Relaxed structures: I-42d AgInSe2(110) on F-43m InP(110)

1 cell of AgInSe2(110) on 2 of InP(110), with [1-11] along [1-1-2]; the film is strained by −0.1% and −4.0% in the plane and +1.8% along its normal. The learned potential PET-MAD placed the film on the substrate, for up to three pairs of terminations. DFT then relaxed up to 6 Å on each side of the interface, with the rest of the substrate held and the rest of the film rigid, and the same atoms of each slab alone.

The interface (11 Ag, 33 In, 22 P and 22 Se atoms), relaxed in r2SCAN+rVV10:
88
Lattice="4.162 5.886 0 -4.162 5.886 0 0 0 60.48" pbc="T T F"
P -2.083 4.235 7.395
P 2.079 4.235 7.395
In -0.003 5.468 8.056
In -0.003 11.354 8.056
In -2.079 8.816 9.615
In 2.084 8.816 9.615
P 0.002 1.466 9.715
P 0.002 7.352 9.715
P -2.08 4.383 11.749
P 2.082 4.383 11.749
In 0.002 5.865 11.809
In 0.002 11.752 11.809
P 0 1.472 13.855
In -2.081 2.943 13.855
In 2.081 2.943 13.855
P 0 7.358 13.855
In 0 0 15.936
P -2.081 4.415 15.936
P 2.081 4.415 15.936
In 0 5.886 15.936
P 0 1.472 18.017
In -2.081 2.943 18.017
In 2.081 2.943 18.017
P 0 7.358 18.017
In 0 0 20.098
P -2.081 4.415 20.098
P 2.081 4.415 20.098
In 0 5.886 20.098
P 0 1.472 22.179
In -2.081 2.943 22.179
In 2.081 2.943 22.179
P 0 7.358 22.179
P 2.077 4.42 24.245
P -2.086 4.413 24.265
In -0.002 5.888 24.261
In 4.156 5.886 24.254
P 0.011 1.48 26.328
In 2.07 2.982 26.347
P -0.026 7.367 26.348
In 2.077 8.803 26.329
In 0.049 5.778 28.331
In 4.088 5.832 28.348
P -2.105 4.405 28.419
P 2.084 4.345 28.455
In -2.008 2.903 30.448
Ag 1.999 2.957 30.406
Se -0.015 1.295 30.596
Se -0.008 7.253 30.593
Se -2.131 4.272 32.659
In 0.002 5.714 32.744
Se 2.065 4.172 32.772
Ag 4.076 5.84 32.834
Se -0.004 7.156 34.899
Ag 2.028 8.826 34.893
Se -0.046 1.331 35.028
In -2.09 8.687 34.965
Se 2.067 4.232 37.126
Se -2.1 4.225 37.183
Ag -0.021 5.812 37.164
In -0.014 11.644 37.157
Se -0.019 1.282 39.335
Se -0.01 7.175 39.397
Ag -2.099 8.748 39.357
In 2.07 8.705 39.363
Se -2.095 4.232 41.538
Se 2.062 4.225 41.595
In -0.014 5.758 41.569
Ag -0.021 11.698 41.577
Se -0.019 7.168 43.747
Se -0.01 1.289 43.808
In -2.092 8.705 43.775
Ag 2.063 8.748 43.769
Se 2.067 4.232 45.95
Se -2.1 4.225 46.007
Ag -0.021 5.812 45.989
In -0.014 11.644 45.981
Se -0.044 1.265 48.201
Se -0.004 7.133 48.224
Ag -2.107 8.722 48.152
In 2.038 8.698 48.167
Se -2.17 4.376 50.235
Se 2.251 4.243 50.368
In 0.087 5.643 50.368
Ag -0.008 0.299 50.691
Ag 2.249 8.303 51.863
In -2.202 8.141 51.968
Se 0.018 7.01 52.553
Se -0.011 1.26 53.107

The strained slab of I-42d AgInSe2(110) alone (11 Ag, 11 In and 22 Se atoms), relaxed in r2SCAN+rVV10:
44
Lattice="4.162 5.886 0 -4.162 5.886 0 0 0 38.4" pbc="T T F"
Se -0.029 1.301 7.644
Se -0.048 7.036 8.213
In 2.165 8.184 8.784
Ag -2.28 8.29 8.91
Ag -0.019 0.314 10.04
Se -2.277 4.275 10.399
In -0.099 5.671 10.4
Se 2.147 4.374 10.521
Se 0.029 1.263 12.558
Se -0.015 7.148 12.552
In -2.061 8.71 12.601
Ag 2.096 8.729 12.601
Se -2.103 4.24 14.814
Se 2.064 4.247 14.757
Ag -0.024 5.826 14.796
In -0.018 11.659 14.789
Se -0.022 1.297 16.967
Se -0.013 7.19 17.028
In 2.067 8.72 16.994
Ag -2.102 8.763 16.988
Se -2.098 4.247 19.169
Se 2.059 4.24 19.226
In -0.018 5.773 19.201
Ag -0.024 11.712 19.208
Se -0.013 1.304 21.44
Se -0.022 7.183 21.379
In -2.096 8.72 21.407
Ag 2.06 8.763 21.4
Se -2.103 4.24 23.638
Se 2.064 4.247 23.581
Ag -0.024 5.826 23.62
In -0.018 11.659 23.613
Se -0.047 1.28 25.832
Ag -2.11 8.737 25.784
In 2.035 8.713 25.799
Se -0.007 7.147 25.856
Se -2.174 4.39 27.867
Se 2.247 4.257 27.999
In 0.084 5.658 28
Ag -0.011 0.314 28.322
Ag 2.245 8.318 29.494
In -2.205 8.156 29.6
Se 0.014 7.025 30.185
Se -0.015 1.275 30.738
